Relaxed crystal structures

Nb3ZnC (Cmcm), relaxed in r2SCAN:
{"group": "Cmcm", "cell": {"a": 3.24, "b": 10.787, "c": 8.493}, "sites": [["Nb", "4c", 0, 0.0502, 0.25], ["Nb", "8f", 0, 0.3694, 0.0483], ["Zn", "4c", 0, 0.7458, 0.25], ["C", "4a", 0, 0, 0]]}

Zr3ZnB (Cmcm), relaxed in r2SCAN:
{"group": "Cmcm", "cell": {"a": 3.545, "b": 11.238, "c": 9.297}, "sites": [["Zr", "4c", 0, 0.0566, 0.25], ["Zr", "8f", 0, 0.3651, 0.0497], ["Zn", "4c", 0, 0.7585, 0.25], ["B", "4a", 0, 0, 0]]}
